Relaxed structures from a DFT study of P on N's site next to interstitial F in GaN (P63mc)

They can include metastable forms and reference structures, such as a clean host or a free molecule. Learned potentials proposed many of the starting structures, and made any amorphous part.

A periodic cell (FGa78N77P, charge +3), relaxed in HSE06:
157
Lattice="11.1469 -2.7582 5.178 -1.5924 -8.2745 10.356 6.3697 -5.5163 -10.356" pbc="T T T"
N 7.974 -6.449 -8.402
Ga 6.372 -7.376 -7.798
N 6.374 -7.377 -5.851
N 9.575 -7.372 -5.825
N 4.751 -4.613 -5.79
N 12.731 -7.33 -5.72
Ga 6.385 -9.208 -5.186
Ga 4.778 -6.493 -5.243
Ga 7.967 -6.51 -5.235
Ga 11.127 -6.417 -5.147
N 4.749 -6.522 -3.301
N 7.962 -6.502 -3.274
N 3.087 -3.633 -3.297
N 6.367 -9.209 -3.235
N 9.556 -9.21 -3.229
N 12.733 -9.199 -3.234
N 15.921 -9.21 -3.225
N 11.126 -6.421 -3.204
Ga 8.075 -4.666 -2.943
Ga 4.506 -4.725 -2.83
Ga 4.777 -10.124 -2.585
Ga 7.961 -10.121 -2.593
Ga 11.149 -10.123 -2.593
Ga 14.316 -10.126 -2.609
Ga 6.349 -7.382 -2.595
Ga 9.566 -7.389 -2.595
Ga 12.721 -7.364 -2.605
Ga 15.893 -7.383 -2.62
N 6.357 -3.779 -2.643
P 6.247 -4.659 -1.107
N 4.573 -4.803 -0.825
F 8.661 -4.732 -0.818
N 14.32 -10.101 -0.664
N 3.116 -7.43 -0.656
N 12.709 -7.354 -0.658
N 6.37 -12.879 -0.618
N 4.745 -10.169 -0.628
N 7.956 -10.117 -0.641
N 11.146 -10.101 -0.645
N 6.295 -7.489 -0.637
N 9.53 -7.364 -0.646
N 11.272 -4.579 -0.632
N 3.215 -1.839 -0.631
Ga 14.273 -6.406 -0.067
Ga 4.77 -11.987 0.021
Ga 7.951 -11.932 0.003
Ga 11.151 -11.925 0
Ga 14.356 -11.917 -0.006
Ga 6.339 -9.293 0.007
Ga 9.555 -9.214 -0.007
Ga 12.733 -9.188 -0.016
Ga 4.686 -6.602 0.015
Ga 7.888 -6.636 -0.002
Ga 11.13 -6.426 -0.011
Ga 3.145 -3.675 -0.019
Ga 1.596 -0.928 -0.002
Ga 6.495 -3.129 0.387
N 14.332 -11.974 1.944
N 9.542 -9.181 1.941
N 12.731 -9.189 1.939
N 1.597 -6.434 1.942
N 4.768 -6.431 1.938
N 7.925 -6.403 1.903
N 11.11 -6.42 1.936
N 3.203 -3.683 1.921
N 9.551 -14.684 1.986
N 4.777 -11.965 2.01
N 7.96 -11.939 1.964
N 11.149 -11.941 1.952
N 3.192 -9.189 1.951
N 6.366 -9.194 1.956
N 9.563 -3.66 1.956
N 6.377 -3.579 2.151
Ga 6.401 -12.894 2.558
Ga 9.559 -12.84 2.598
Ga 12.738 -12.848 2.608
Ga 14.288 -10.159 2.576
Ga 4.776 -10.088 2.565
Ga 7.961 -10.096 2.586
Ga 11.134 -10.102 2.583
Ga 3.171 -7.354 2.6
Ga 6.349 -7.355 2.591
Ga 12.672 -7.359 2.574
Ga 9.533 -7.346 2.573
Ga 1.596 -4.601 2.575
Ga 4.758 -4.606 2.606
Ga 7.986 -4.595 2.616
Ga 11.17 -4.599 2.604
Ga 3.199 -1.851 2.586
Ga 6.364 -1.713 2.74
N 9.564 -12.867 4.542
N 1.643 -10.096 4.531
N 7.962 -10.092 4.535
N 11.131 -10.11 4.532
N 3.196 -7.361 4.547
N 6.368 -7.361 4.536
N 12.723 -7.359 4.521
N 9.542 -7.348 4.518
N 1.608 -4.596 4.527
N 4.782 -4.608 4.541
N 7.967 -4.605 4.544
N 11.154 -4.6 4.543
N 14.321 -15.645 4.573
N 6.391 -12.889 4.59
N 12.718 -12.891 4.552
N 4.793 -10.11 4.557
Ga 4.768 -11.962 4.818
Ga 8.016 -11.91 5.134
Ga 12.742 -14.706 5.218
Ga 14.305 -12.002 5.179
Ga 11.151 -11.941 5.179
Ga 3.206 -9.185 5.199
Ga 6.386 -9.186 5.192
Ga 9.558 -9.179 5.171
Ga 12.717 -9.203 5.169
Ga 1.609 -6.426 5.177
Ga 4.782 -6.439 5.185
Ga 7.959 -6.442 5.177
Ga 11.134 -6.444 5.166
Ga 3.195 -3.693 5.179
Ga 6.367 -3.683 5.177
Ga 9.555 -3.694 5.183
N 8.01 -11.923 7.096
N 11.163 -11.939 7.126
N 6.362 -9.212 7.147
N 9.557 -9.189 7.126
N 1.594 -6.44 7.128
N 4.781 -6.445 7.132
N 7.964 -6.446 7.119
N 11.153 -6.446 7.111
N 12.734 -14.704 7.162
N 3.203 -9.208 7.151
Ga 9.6 -12.862 7.774
Ga 12.749 -12.855 7.763
Ga 1.597 -10.093 7.775
Ga 7.973 -10.089 7.767
Ga 11.153 -10.102 7.763
Ga 9.56 -7.351 7.758
Ga 0.006 -7.346 7.779
Ga 3.185 -7.341 7.77
Ga 6.375 -7.345 7.765
Ga 4.78 -10.048 7.87
N 7.973 -10.078 9.727
N 11.164 -10.098 9.718
N 3.17 -7.294 9.72
N 6.398 -7.281 9.712
N 9.563 -7.337 9.709
N 4.799 -9.827 9.794
Ga 11.241 -11.924 10.368
Ga 8.277 -11.809 10.439
Ga 3.13 -9.076 10.403
Ga 9.6 -9.149 10.362
Ga 6.455 -9.046 10.411
N 11.159 -11.94 12.319
N 6.379 -9.179 12.349
N 9.557 -9.201 12.311
Ga 7.97 -10.088 12.988

A periodic cell (FGa78N77P, charge +1), relaxed in HSE06:
157
Lattice="11.1469 -2.7582 5.178 -1.5924 -8.2745 10.356 6.3697 -5.5163 -10.356" pbc="T T T"
N 7.953 -6.443 -8.397
Ga 6.361 -7.356 -7.765
N 6.341 -7.372 -5.802
N 9.544 -7.353 -5.81
N 12.737 -7.337 -5.831
N 4.773 -4.596 -5.804
Ga 6.357 -9.22 -5.18
Ga 9.552 -9.187 -5.171
Ga 7.943 -6.451 -5.165
Ga 4.75 -6.434 -5.18
Ga 11.138 -6.432 -5.179
N 12.709 -9.157 -3.277
N 15.955 -9.166 -3.272
N 6.421 -9.224 -3.204
N 9.577 -9.185 -3.222
N 4.779 -6.382 -3.206
N 7.944 -6.449 -3.213
N 11.134 -6.427 -3.229
N 3.19 -3.673 -3.223
N 6.387 -3.667 -3.228
Ga 14.328 -10.002 -2.728
Ga 8.021 -10.118 -2.578
Ga 11.159 -10.102 -2.598
Ga 6.351 -7.368 -2.567
Ga 9.548 -7.35 -2.585
Ga 12.725 -7.333 -2.595
Ga 15.916 -7.35 -2.571
Ga 4.804 -4.551 -2.581
Ga 7.962 -4.606 -2.586
Ga 5.063 -10.308 -2.364
Ga 14.35 -11.942 -0.765
N 14.309 -10.021 -0.802
N 6.376 -12.886 -0.635
N 7.986 -10.114 -0.621
N 11.16 -10.107 -0.642
N 6.369 -7.357 -0.611
N 9.554 -7.354 -0.633
N 12.733 -7.338 -0.643
N 4.788 -4.584 -0.626
N 7.965 -4.596 -0.633
N 11.146 -4.591 -0.639
N 3.189 -1.842 -0.636
N 4.864 -10.155 -0.459
N 3.189 -7.261 -0.461
Ga 7.959 -11.956 0.001
Ga 11.132 -11.942 -0.027
Ga 3.224 -9.172 0.03
Ga 9.572 -9.188 0.008
Ga 12.748 -9.179 -0.023
Ga 7.968 -6.432 0.006
Ga 11.141 -6.426 -0.006
Ga 14.33 -6.432 0.001
Ga 3.189 -3.676 0.004
Ga 6.378 -3.671 0.001
Ga 1.6 -0.929 0.006
Ga 4.794 -12.001 0.074
Ga 6.429 -9.176 0.077
Ga 4.82 -6.398 0.076
F 15.105 -11.508 0.965
N 9.534 -14.718 1.95
N 11.032 -11.948 1.924
N 12.715 -9.127 1.942
N 11.122 -6.411 1.946
N 4.77 -11.966 2.002
N 7.914 -11.953 1.95
N 3.185 -9.195 1.967
N 6.388 -9.178 2.01
N 9.56 -9.193 1.962
N 1.573 -6.425 2.001
N 4.791 -6.439 2.009
N 7.964 -6.434 1.962
N 3.184 -3.683 1.955
N 6.357 -3.712 1.952
N 9.548 -3.666 1.95
P 14.338 -11.948 2.361
Ga 12.431 -13.044 2.584
Ga 6.353 -12.888 2.614
Ga 9.471 -12.88 2.588
Ga 4.784 -10.114 2.594
Ga 7.97 -10.122 2.597
Ga 11.157 -10.109 2.584
Ga 3.18 -7.354 2.595
Ga 9.551 -7.352 2.591
Ga 6.385 -7.345 2.629
Ga 12.712 -7.293 2.58
Ga 1.599 -4.586 2.608
Ga 4.765 -4.603 2.6
Ga 7.965 -4.598 2.588
Ga 11.141 -4.58 2.573
Ga 6.32 -1.896 2.579
Ga 3.169 -1.848 2.593
Ga 14.305 -9.768 2.812
N 14.341 -15.61 4.532
N 9.557 -12.869 4.538
N 12.754 -12.862 4.523
N 1.598 -10.116 4.539
N 4.777 -10.117 4.543
N 7.964 -10.132 4.538
N 11.169 -10.113 4.532
N 3.182 -7.358 4.545
N 12.742 -7.343 4.532
N 4.768 -4.589 4.54
N 11.154 -4.584 4.519
N 6.367 -12.887 4.56
N 6.377 -7.351 4.581
N 9.556 -7.355 4.554
N 1.596 -4.595 4.555
N 7.963 -4.592 4.551
Ga 9.557 -9.219 5.14
Ga 11.161 -6.413 5.147
Ga 6.353 -3.66 5.143
Ga 9.571 -3.662 5.141
Ga 12.748 -14.714 5.18
Ga 4.777 -11.955 5.178
Ga 7.958 -11.964 5.188
Ga 11.147 -11.942 5.183
Ga 3.187 -9.196 5.175
Ga 6.372 -9.212 5.159
Ga 12.705 -9.153 5.249
Ga 1.592 -6.439 5.178
Ga 4.763 -6.426 5.161
Ga 7.967 -6.431 5.183
N 12.737 -14.711 7.126
N 7.959 -11.961 7.135
N 11.153 -11.962 7.128
N 3.19 -9.196 7.128
N 6.372 -9.219 7.109
N 9.562 -9.248 7.078
N 1.596 -6.441 7.135
N 4.754 -6.421 7.112
N 11.181 -6.419 7.088
N 7.968 -6.433 7.188
Ga 9.647 -7.42 7.629
Ga 6.3 -7.395 7.671
Ga 9.553 -12.87 7.767
Ga 12.743 -12.876 7.77
Ga 1.604 -10.119 7.769
Ga 4.776 -10.117 7.76
Ga 7.967 -10.124 7.755
Ga 11.147 -10.134 7.781
Ga 0.034 -7.413 7.765
Ga 3.177 -7.362 7.761
N 9.623 -7.426 9.555
N 4.775 -10.111 9.71
N 7.968 -10.11 9.711
N 11.152 -10.128 9.725
N 3.181 -7.359 9.71
N 6.343 -7.368 9.662
Ga 6.372 -9.207 10.327
Ga 9.564 -9.199 10.338
Ga 7.963 -11.95 10.353
Ga 11.153 -11.963 10.351
Ga 3.183 -9.195 10.351
N 11.162 -11.982 12.299
N 6.315 -9.285 12.277
N 9.597 -9.249 12.304
Ga 7.963 -10.104 12.939

A periodic cell (FGa78N77P, charge -1), relaxed in HSE06:
157
Lattice="11.1469 -2.7582 5.178 -1.5924 -8.2745 10.356 6.3697 -5.5163 -10.356" pbc="T T T"
N 7.96 -6.431 -8.403
Ga 6.359 -7.354 -7.792
N 6.365 -7.347 -5.855
N 4.765 -4.604 -5.854
N 9.583 -7.362 -5.842
N 12.738 -7.343 -5.798
Ga 6.379 -9.162 -5.174
Ga 9.557 -9.188 -5.174
Ga 7.975 -6.456 -5.249
Ga 4.756 -6.446 -5.218
Ga 11.145 -6.428 -5.169
N 6.334 -3.6 -3.351
N 4.69 -6.484 -3.314
N 8.014 -6.503 -3.348
N 6.37 -9.195 -3.228
N 9.563 -9.206 -3.225
N 12.735 -9.189 -3.239
N 15.912 -9.199 -3.247
N 11.154 -6.425 -3.216
N 3.173 -3.673 -3.232
Ga 7.948 -4.604 -2.838
Ga 4.782 -10.099 -2.587
Ga 7.96 -10.103 -2.587
Ga 11.152 -10.119 -2.596
Ga 14.319 -10.118 -2.61
Ga 9.556 -7.358 -2.6
Ga 12.737 -7.353 -2.587
Ga 15.912 -7.363 -2.612
Ga 6.357 -7.328 -2.595
Ga 4.786 -4.617 -2.597
F 6.322 -5.538 -1.834
N 14.31 -10.124 -0.672
N 6.36 -12.867 -0.633
N 4.75 -10.149 -0.637
N 7.968 -10.138 -0.634
N 11.166 -10.141 -0.645
N 6.334 -7.513 -0.58
N 3.182 -7.352 -0.649
N 9.593 -7.427 -0.639
N 12.741 -7.356 -0.636
N 11.266 -4.583 -0.628
N 4.617 -4.544 -0.579
P 8.074 -4.534 -0.594
N 3.162 -1.817 -0.63
Ga 4.763 -11.964 0.007
Ga 7.961 -11.958 -0.002
Ga 11.16 -11.967 -0.007
Ga 14.329 -11.949 -0.006
Ga 6.349 -9.283 0.027
Ga 9.578 -9.243 -0.004
Ga 12.739 -9.196 -0.008
Ga 4.792 -6.425 -0.013
Ga 11.144 -6.429 0.001
Ga 14.338 -6.441 -0.002
Ga 3.087 -3.652 0.03
Ga 1.583 -0.906 0.007
Ga 7.947 -6.658 0.068
Ga 6.17 -3.585 0.068
N 9.552 -14.705 1.944
N 7.965 -11.954 1.949
N 11.149 -11.958 1.945
N 14.319 -11.971 1.947
N 3.184 -9.187 1.94
N 12.714 -9.196 1.945
N 4.771 -11.955 1.953
N 6.368 -9.221 1.972
N 9.557 -9.206 1.95
N 7.961 -6.484 2.015
N 1.595 -6.429 1.951
N 4.778 -6.436 1.958
N 11.14 -6.431 1.958
N 3.152 -3.671 1.978
N 6.327 -3.656 2.017
N 9.623 -3.64 2.064
Ga 7.967 -4.595 2.543
Ga 6.369 -12.866 2.578
Ga 9.559 -12.873 2.578
Ga 12.736 -12.88 2.585
Ga 4.769 -10.111 2.579
Ga 7.966 -10.114 2.587
Ga 11.143 -10.122 2.59
Ga 14.308 -10.123 2.567
Ga 3.187 -7.351 2.584
Ga 6.352 -7.377 2.606
Ga 9.566 -7.372 2.609
Ga 12.737 -7.357 2.582
Ga 1.576 -4.595 2.604
Ga 4.748 -4.602 2.606
Ga 11.187 -4.606 2.631
Ga 3.189 -1.835 2.58
Ga 6.362 -1.824 2.613
N 6.378 -12.862 4.52
N 9.572 -12.875 4.521
N 12.737 -12.869 4.538
N 1.644 -10.116 4.536
N 4.788 -10.087 4.511
N 7.973 -10.099 4.529
N 11.147 -10.116 4.542
N 12.687 -7.358 4.536
N 3.189 -7.348 4.54
N 7.953 -4.601 4.519
N 14.317 -15.625 4.569
N 6.359 -7.364 4.556
N 9.545 -7.362 4.555
N 1.592 -4.586 4.551
N 4.77 -4.603 4.556
N 11.15 -4.604 4.571
Ga 4.755 -11.931 5.105
Ga 7.989 -11.938 5.129
Ga 12.73 -14.699 5.189
Ga 11.151 -11.95 5.179
Ga 14.331 -11.944 5.166
Ga 3.211 -9.186 5.181
Ga 6.378 -9.202 5.182
Ga 9.56 -9.196 5.188
Ga 12.742 -9.192 5.172
Ga 1.609 -6.42 5.184
Ga 4.778 -6.438 5.186
Ga 7.951 -6.437 5.162
Ga 11.122 -6.443 5.188
Ga 6.367 -3.677 5.162
Ga 9.539 -3.685 5.158
N 12.733 -14.702 7.132
N 8.017 -11.924 7.052
N 11.16 -11.946 7.13
N 3.186 -9.177 7.13
N 6.386 -9.197 7.137
N 9.567 -9.187 7.136
N 1.596 -6.428 7.134
N 4.783 -6.443 7.135
N 7.958 -6.439 7.117
N 11.139 -6.437 7.131
Ga 9.558 -12.857 7.772
Ga 12.748 -12.866 7.765
Ga 1.608 -10.118 7.773
Ga 4.78 -10.112 7.754
Ga 7.978 -10.124 7.772
Ga 11.156 -10.109 7.769
Ga 6.376 -7.363 7.767
Ga 0.007 -7.348 7.771
Ga 3.185 -7.348 7.767
Ga 9.55 -7.348 7.765
N 4.74 -10.052 9.714
N 11.173 -10.098 9.726
N 8.036 -10.026 9.728
N 6.378 -7.369 9.719
N 3.179 -7.337 9.716
N 9.572 -7.311 9.714
Ga 3.161 -9.161 10.349
Ga 11.234 -11.942 10.365
Ga 6.378 -9.211 10.357
Ga 9.605 -9.126 10.362
Ga 8.242 -11.797 10.497
N 11.169 -11.945 12.318
N 6.37 -9.205 12.315
N 9.567 -9.18 12.315
Ga 7.974 -10.078 12.986

A periodic cell (FGa78N77P, charge +3), relaxed in DD-r2SCAN (18.4% exact exchange):
157
Lattice="11.0986 -2.7462 5.1569 -1.5855 -8.2385 10.3138 6.342 -5.4924 -10.3138" pbc="T T T"
N 7.938 -6.419 -8.365
Ga 6.344 -7.342 -7.763
N 6.346 -7.343 -5.824
N 9.533 -7.338 -5.798
N 4.731 -4.591 -5.762
N 12.675 -7.296 -5.694
Ga 6.357 -9.168 -5.164
Ga 4.757 -6.464 -5.217
Ga 7.932 -6.48 -5.209
Ga 11.078 -6.388 -5.122
N 4.729 -6.492 -3.283
N 7.926 -6.473 -3.256
N 3.075 -3.616 -3.28
N 6.338 -9.171 -3.221
N 9.514 -9.169 -3.214
N 12.677 -9.157 -3.219
N 15.852 -9.168 -3.209
N 11.077 -6.391 -3.188
Ga 8.047 -4.647 -2.916
Ga 4.489 -4.702 -2.815
Ga 4.755 -10.081 -2.572
Ga 7.926 -10.077 -2.58
Ga 11.1 -10.077 -2.58
Ga 14.254 -10.08 -2.596
Ga 6.32 -7.354 -2.583
Ga 9.524 -7.357 -2.581
Ga 12.666 -7.331 -2.591
Ga 15.824 -7.349 -2.604
N 6.333 -3.761 -2.633
P 6.221 -4.632 -1.093
N 4.553 -4.781 -0.815
F 8.637 -4.711 -0.832
N 14.258 -10.055 -0.659
N 3.1 -7.397 -0.652
N 12.653 -7.321 -0.652
N 6.341 -12.822 -0.613
N 4.723 -10.126 -0.624
N 7.921 -10.072 -0.636
N 11.095 -10.054 -0.64
N 6.264 -7.461 -0.634
N 9.484 -7.328 -0.641
N 11.225 -4.558 -0.628
N 3.201 -1.83 -0.626
Ga 14.211 -6.377 -0.063
Ga 4.748 -11.935 0.025
Ga 7.915 -11.879 0.006
Ga 11.102 -11.871 0.002
Ga 14.293 -11.863 -0.003
Ga 6.311 -9.253 0.01
Ga 9.511 -9.171 -0.005
Ga 12.676 -9.146 -0.013
Ga 4.664 -6.575 0.018
Ga 7.847 -6.597 -0.008
Ga 11.08 -6.396 -0.01
Ga 3.13 -3.658 -0.015
Ga 1.587 -0.923 0.001
Ga 6.47 -3.107 0.391
N 11.1 -11.887 1.946
N 14.269 -11.921 1.938
N 3.178 -9.148 1.945
N 9.5 -9.139 1.935
N 12.676 -9.147 1.933
N 1.59 -6.404 1.935
N 4.747 -6.401 1.932
N 7.889 -6.371 1.892
N 11.061 -6.39 1.929
N 3.188 -3.665 1.916
N 9.518 -3.644 1.946
N 9.509 -14.618 1.98
N 4.756 -11.912 2.004
N 7.924 -11.886 1.958
N 6.337 -9.153 1.95
N 6.347 -3.56 2.145
Ga 6.372 -12.836 2.552
Ga 9.517 -12.781 2.59
Ga 12.682 -12.79 2.6
Ga 7.925 -10.051 2.579
Ga 11.084 -10.056 2.574
Ga 14.225 -10.114 2.568
Ga 4.755 -10.044 2.559
Ga 3.157 -7.321 2.592
Ga 6.321 -7.322 2.581
Ga 9.49 -7.311 2.561
Ga 12.616 -7.325 2.566
Ga 1.589 -4.579 2.567
Ga 4.737 -4.584 2.598
Ga 7.949 -4.573 2.607
Ga 11.12 -4.578 2.595
Ga 3.184 -1.841 2.579
Ga 6.335 -1.702 2.734
N 9.522 -12.81 4.526
N 12.662 -12.834 4.535
N 1.637 -10.051 4.515
N 4.772 -10.065 4.543
N 11.081 -10.064 4.515
N 7.927 -10.047 4.518
N 3.182 -7.328 4.531
N 6.34 -7.327 4.518
N 9.499 -7.314 4.5
N 12.667 -7.326 4.504
N 1.6 -4.574 4.51
N 4.76 -4.586 4.524
N 7.932 -4.583 4.527
N 11.104 -4.578 4.526
N 14.258 -15.577 4.556
N 6.363 -12.831 4.574
Ga 4.748 -11.908 4.811
Ga 7.981 -11.857 5.116
Ga 11.084 -6.414 5.146
Ga 12.686 -14.641 5.2
Ga 11.102 -11.888 5.16
Ga 14.243 -11.949 5.161
Ga 12.66 -9.161 5.15
Ga 3.192 -9.143 5.181
Ga 6.358 -9.144 5.173
Ga 9.515 -9.137 5.152
Ga 1.602 -6.397 5.158
Ga 4.761 -6.409 5.165
Ga 7.923 -6.413 5.158
Ga 3.18 -3.675 5.16
Ga 6.339 -3.665 5.159
Ga 9.513 -3.677 5.165
N 12.679 -14.639 7.136
N 7.977 -11.869 7.069
N 11.116 -11.885 7.099
N 3.189 -9.167 7.124
N 6.335 -9.17 7.119
N 9.515 -9.147 7.098
N 1.586 -6.412 7.1
N 4.76 -6.416 7.104
N 7.929 -6.416 7.092
N 11.104 -6.417 7.083
Ga 9.561 -12.805 7.745
Ga 12.694 -12.797 7.735
Ga 11.104 -10.056 7.734
Ga 1.589 -10.048 7.746
Ga 7.939 -10.043 7.736
Ga 3.17 -7.308 7.741
Ga 6.347 -7.311 7.736
Ga 9.518 -7.317 7.728
Ga 4.76 -10.001 7.839
Ga 0.005 -7.313 7.751
N 11.114 -10.053 9.68
N 7.935 -10.034 9.689
N 3.155 -7.26 9.682
N 9.52 -7.305 9.671
N 6.369 -7.246 9.674
N 4.777 -9.779 9.755
Ga 11.193 -11.871 10.329
Ga 9.557 -9.108 10.321
Ga 8.24 -11.758 10.395
Ga 3.115 -9.034 10.363
Ga 6.427 -9.003 10.37
N 11.109 -11.888 12.271
N 9.514 -9.162 12.262
N 6.35 -9.138 12.3
Ga 7.934 -10.044 12.937

A periodic cell (FGa78N77P, charge +1), relaxed in DD-r2SCAN (18.4% exact exchange):
157
Lattice="11.0986 -2.7462 5.1569 -1.5855 -8.2385 10.3138 6.342 -5.4924 -10.3138" pbc="T T T"
N 7.918 -6.415 -8.365
Ga 6.332 -7.324 -7.735
N 6.312 -7.341 -5.781
N 9.502 -7.321 -5.79
N 12.681 -7.305 -5.81
N 4.751 -4.575 -5.784
Ga 6.329 -9.181 -5.16
Ga 9.51 -9.147 -5.152
Ga 4.728 -6.405 -5.161
Ga 11.089 -6.404 -5.161
Ga 7.907 -6.423 -5.146
N 12.653 -9.116 -3.267
N 15.885 -9.126 -3.262
N 6.393 -9.184 -3.194
N 9.535 -9.145 -3.212
N 4.758 -6.353 -3.195
N 7.908 -6.421 -3.203
N 11.085 -6.399 -3.219
N 3.175 -3.657 -3.213
N 6.359 -3.65 -3.217
Ga 14.265 -9.957 -2.72
Ga 7.986 -10.074 -2.57
Ga 11.11 -10.057 -2.59
Ga 6.323 -7.336 -2.56
Ga 9.506 -7.318 -2.577
Ga 12.669 -7.301 -2.587
Ga 15.846 -7.317 -2.563
Ga 7.927 -4.586 -2.578
Ga 4.783 -4.53 -2.573
Ga 5.038 -10.263 -2.358
Ga 14.29 -11.889 -0.764
N 14.245 -9.975 -0.803
N 6.347 -12.83 -0.635
N 7.951 -10.07 -0.621
N 11.111 -10.063 -0.642
N 6.34 -7.325 -0.612
N 9.512 -7.322 -0.633
N 12.677 -7.305 -0.644
N 4.766 -4.564 -0.626
N 7.929 -4.576 -0.633
N 11.097 -4.57 -0.639
N 3.174 -1.833 -0.636
N 4.841 -10.111 -0.461
N 3.174 -7.23 -0.463
Ga 7.924 -11.904 -0.002
Ga 11.083 -11.89 -0.029
Ga 3.209 -9.132 0.028
Ga 9.529 -9.148 0.006
Ga 12.691 -9.138 -0.025
Ga 7.932 -6.404 0.004
Ga 11.091 -6.398 -0.009
Ga 14.267 -6.404 -0.001
Ga 3.175 -3.659 0.001
Ga 6.35 -3.655 -0.002
Ga 1.593 -0.925 0.003
Ga 4.772 -11.949 0.071
Ga 6.4 -9.136 0.074
Ga 4.799 -6.371 0.073
F 15.058 -11.447 0.948
N 9.492 -14.654 1.939
N 7.879 -11.901 1.939
N 10.984 -11.896 1.914
N 12.659 -9.086 1.932
N 11.073 -6.383 1.935
N 3.17 -3.666 1.944
N 6.329 -3.696 1.942
N 9.505 -3.651 1.939
N 4.748 -11.914 1.991
N 3.171 -9.155 1.956
N 9.517 -9.152 1.951
N 6.359 -9.138 1.999
N 1.565 -6.396 1.99
N 4.77 -6.411 1.998
N 7.928 -6.406 1.951
P 14.28 -11.893 2.329
Ga 12.381 -12.985 2.569
Ga 6.324 -12.832 2.601
Ga 9.429 -12.824 2.575
Ga 4.762 -10.07 2.582
Ga 7.934 -10.078 2.583
Ga 11.107 -10.065 2.57
Ga 3.165 -7.322 2.582
Ga 6.356 -7.313 2.616
Ga 9.509 -7.32 2.578
Ga 12.656 -7.26 2.567
Ga 1.592 -4.566 2.596
Ga 4.744 -4.583 2.586
Ga 7.93 -4.578 2.575
Ga 11.092 -4.56 2.56
Ga 6.292 -1.887 2.566
Ga 3.154 -1.839 2.58
Ga 14.242 -9.728 2.797
N 14.278 -15.542 4.51
N 6.338 -12.831 4.538
N 9.515 -12.813 4.517
N 12.698 -12.806 4.5
N 1.59 -10.072 4.518
N 4.755 -10.073 4.522
N 7.928 -10.088 4.517
N 11.12 -10.069 4.51
N 3.168 -7.326 4.524
N 9.514 -7.323 4.533
N 12.686 -7.311 4.511
N 1.589 -4.575 4.534
N 4.747 -4.569 4.519
N 7.928 -4.572 4.53
N 11.105 -4.563 4.498
N 6.348 -7.319 4.56
Ga 6.344 -9.171 5.136
Ga 9.515 -9.179 5.116
Ga 4.742 -6.398 5.139
Ga 11.111 -6.385 5.123
Ga 6.324 -3.644 5.12
Ga 9.529 -3.646 5.118
Ga 12.692 -14.65 5.156
Ga 4.755 -11.902 5.154
Ga 7.922 -11.913 5.164
Ga 11.098 -11.89 5.158
Ga 3.172 -9.156 5.152
Ga 12.649 -9.113 5.225
Ga 1.585 -6.411 5.155
Ga 7.932 -6.403 5.16
N 9.52 -9.208 7.046
N 12.681 -14.647 7.093
N 7.924 -11.909 7.103
N 11.104 -11.91 7.095
N 3.176 -9.155 7.096
N 6.345 -9.178 7.078
N 1.588 -6.413 7.103
N 4.734 -6.393 7.081
N 11.132 -6.391 7.057
N 7.933 -6.404 7.157
Ga 6.273 -7.362 7.639
Ga 9.605 -7.389 7.594
Ga 9.511 -12.814 7.732
Ga 12.687 -12.82 7.736
Ga 1.597 -10.074 7.735
Ga 4.756 -10.072 7.727
Ga 7.932 -10.081 7.721
Ga 11.098 -10.09 7.747
Ga 0.034 -7.381 7.732
Ga 3.163 -7.33 7.727
N 9.581 -7.396 9.512
N 6.317 -7.334 9.622
N 4.754 -10.066 9.668
N 7.933 -10.067 9.669
N 11.103 -10.084 9.683
N 3.167 -7.326 9.668
Ga 7.928 -11.898 10.308
Ga 11.104 -11.911 10.307
Ga 3.168 -9.155 10.307
Ga 6.344 -9.167 10.284
Ga 9.522 -9.16 10.294
N 11.113 -11.93 12.246
N 6.287 -9.244 12.224
N 9.555 -9.21 12.251
Ga 7.928 -10.061 12.883
